Relaxed surfaces of ZrSnGe (Cmcm)

Miller indices refer to the conventional cell with roughly a = 4.0 Å, b = 15.6 Å, c = 3.9 Å. A slab's termination, or an adsorbate's site, needn't be the most stable one. Unless it was free, the lattice is the bulk crystal's, which may come from another functional.

A (021) slab (6 Ge, 6 Sn and 6 Zr atoms), relaxed in RPBE:
18
Lattice="4.0863 0 0 2.0431 8.7445 0 0 0 24.8052" pbc="T T F"
Sn 4.086 2.588 7.27
Ge 4.086 5.608 7.816
Zr 2.043 7.349 8.796
Sn 2.043 1.09 9.161
Zr 2.043 4.151 9.291
Ge 4.086 6.173 10.326
Ge 4.086 3.605 11.12
Sn 4.086 0.179 11.382
Zr 2.043 5.888 12.288
Zr 2.043 2.248 12.517
Sn 4.086 7.957 13.424
Ge 4.086 4.531 13.685
Ge 4.086 1.963 14.479
Zr 2.043 3.984 15.514
Sn 2.043 7.045 15.644
Zr 2.043 0.787 16.009
Ge 4.086 2.527 16.989
Sn 4.086 5.547 17.536

A (021) slab with H added as an adsorbate (12 Ge, 1 H, 12 Sn and 12 Zr atoms), relaxed in RPBE with the first 24 atoms held:
37
Lattice="8.1726 0 0 2.0431 8.7445 0 0 0 24.8052" pbc="T T F"
Sn 4.086 2.588 6.02
Sn 8.173 2.588 6.02
Ge 4.086 5.608 6.566
Ge 8.173 5.608 6.566
Zr 2.043 7.349 7.546
Zr 6.129 7.349 7.546
Sn 2.043 1.09 7.911
Sn 6.129 1.09 7.911
Zr 2.043 4.151 8.041
Zr 6.129 4.151 8.041
Ge 4.086 6.173 9.076
Ge 8.173 6.173 9.076
Ge 4.086 3.605 9.87
Ge 8.173 3.605 9.87
Sn 4.086 0.179 10.132
Sn 8.173 0.179 10.132
Zr 2.043 5.888 11.038
Zr 6.129 5.888 11.038
Zr 2.043 2.248 11.267
Zr 6.129 2.248 11.267
Sn 4.086 7.957 12.174
Sn 8.173 7.957 12.174
Ge 4.086 4.531 12.435
Ge 8.173 4.531 12.435
Ge 4.086 1.983 13.241
Ge 8.17 1.958 13.222
Zr 2.031 3.987 14.268
Zr 6.14 3.986 14.266
Sn 2.004 7.063 14.399
Sn 6.168 7.063 14.393
Zr 2.009 0.778 14.731
Zr 6.158 0.787 14.744
Ge 4.081 2.402 15.783
Ge 8.175 2.532 15.75
Sn 4.089 5.323 16.012
Sn 8.166 5.487 16.283
H 4.086 5.963 17.633

A (021) slab with H added as an adsorbate (12 Ge, 1 H, 12 Sn and 12 Zr atoms), relaxed in RPBE with the first 24 atoms held:
37
Lattice="8.1726 0 0 2.0431 8.7445 0 0 0 24.8052" pbc="T T F"
Sn 4.086 2.588 6.02
Sn 8.173 2.588 6.02
Ge 4.086 5.608 6.566
Ge 8.173 5.608 6.566
Zr 2.043 7.349 7.546
Zr 6.129 7.349 7.546
Sn 2.043 1.09 7.911
Sn 6.129 1.09 7.911
Zr 2.043 4.151 8.041
Zr 6.129 4.151 8.041
Ge 4.086 6.173 9.076
Ge 8.173 6.173 9.076
Ge 4.086 3.605 9.87
Ge 8.173 3.605 9.87
Sn 4.086 0.179 10.132
Sn 8.173 0.179 10.132
Zr 2.043 5.888 11.038
Zr 6.129 5.888 11.038
Zr 2.043 2.248 11.267
Zr 6.129 2.248 11.267
Sn 4.086 7.957 12.174
Sn 8.173 7.957 12.174
Ge 4.086 4.531 12.435
Ge 8.173 4.531 12.435
Ge 4.087 1.991 13.23
Ge 8.177 1.995 13.235
Zr 6.127 3.996 14.277
Sn 2.046 7.081 14.342
Sn 6.116 7.083 14.308
Zr 2.048 4.037 14.368
Zr 2.045 0.805 14.735
Zr 6.134 0.781 14.744
Ge 8.156 2.501 15.747
Ge 4.121 2.478 15.751
H 2.191 4.798 16.219
Sn 8.069 5.608 16.275
Sn 4.188 5.476 16.386

A (021) slab with H added as an adsorbate (12 Ge, 1 H, 12 Sn and 12 Zr atoms), relaxed in RPBE with the first 24 atoms held:
37
Lattice="8.1726 0 0 2.0431 8.7445 0 0 0 24.8052" pbc="T T F"
Sn 4.086 2.588 6.02
Sn 8.173 2.588 6.02
Ge 4.086 5.608 6.566
Ge 8.173 5.608 6.566
Zr 2.043 7.349 7.546
Zr 6.129 7.349 7.546
Sn 2.043 1.09 7.911
Sn 6.129 1.09 7.911
Zr 2.043 4.151 8.041
Zr 6.129 4.151 8.041
Ge 4.086 6.173 9.076
Ge 8.173 6.173 9.076
Ge 4.086 3.605 9.87
Ge 8.173 3.605 9.87
Sn 4.086 0.179 10.132
Sn 8.173 0.179 10.132
Zr 2.043 5.888 11.038
Zr 6.129 5.888 11.038
Zr 2.043 2.248 11.267
Zr 6.129 2.248 11.267
Sn 4.086 7.957 12.174
Sn 8.173 7.957 12.174
Ge 4.086 4.531 12.435
Ge 8.173 4.531 12.435
Ge 4.065 1.983 13.236
Ge 8.195 1.996 13.249
Zr 2.07 4.012 14.318
Zr 6.103 4.007 14.297
Sn 1.975 7.056 14.312
Sn 6.186 7.051 14.294
Zr 6.135 0.8 14.729
Zr 2.045 0.673 14.836
Ge 4.078 2.488 15.743
Ge 8.185 2.528 15.757
H 4.087 7.951 16.23
Sn 8.137 5.54 16.299
Sn 4.094 5.761 16.31
